Relaxed crystal structures

GaNbF6 (R-3), relaxed in r2SCAN:
{"group": "R-3", "cell": {"a": 5.301, "c": 17.338}, "sites": [["Ga", "3a", 0, 0, 0], ["Nb", "3b", 0, 0, 0.5], ["F", "18f", -0.0034, 0.2902, 0.5643]]}

Rb2LaNb2O7Cl (P4/mmm), relaxed in r2SCAN:
{"group": "P4/mmm", "cell": {"a": 3.886, "c": 15.077}, "sites": [["Rb", "2g", 0, 0, 0.3669], ["La", "1a", 0, 0, 0], ["Nb", "2h", 0.5, 0.5, 0.1518], ["O", "1c", 0.5, 0.5, 0], ["O", "2h", 0.5, 0.5, 0.2694], ["O", "4i", 0, 0.5, 0.1233], ["Cl", "1d", 0.5, 0.5, 0.5]]}

Rb2LaNb2O7Cl (P4/mmm), relaxed in PBE0:
{"group": "P4/mmm", "cell": {"a": 3.882, "c": 15.133}, "sites": [["Rb", "2g", 0, 0, 0.3664], ["La", "1a", 0, 0, 0], ["Nb", "2h", 0.5, 0.5, 0.1496], ["O", "1c", 0.5, 0.5, 0], ["O", "2h", 0.5, 0.5, 0.2659], ["O", "4i", 0, 0.5, 0.1219], ["Cl", "1d", 0.5, 0.5, 0.5]]}

KNbF6 (P42/mcm), relaxed in r2SCAN:
{"group": "P4_2/mcm", "cell": {"a": 5.262, "c": 9.673}, "sites": [["K", "2b", 0, 0, 0.25], ["Nb", "2c", 0.5, 0.5, 0], ["F", "4i", 0.2429, 0.2429, 0], ["F", "8o", 0.3181, 0.3181, 0.362]]}

RbLaNb2O7 (P4/mmm), relaxed in r2SCAN:
{"group": "P4/mmm", "cell": {"a": 3.881, "c": 11.188}, "sites": [["Rb", "1b", 0, 0, 0.5], ["La", "1a", 0, 0, 0], ["Nb", "2h", 0.5, 0.5, 0.205], ["O", "1c", 0.5, 0.5, 0], ["O", "2h", 0.5, 0.5, 0.3636], ["O", "4i", 0, 0.5, 0.1664]]}
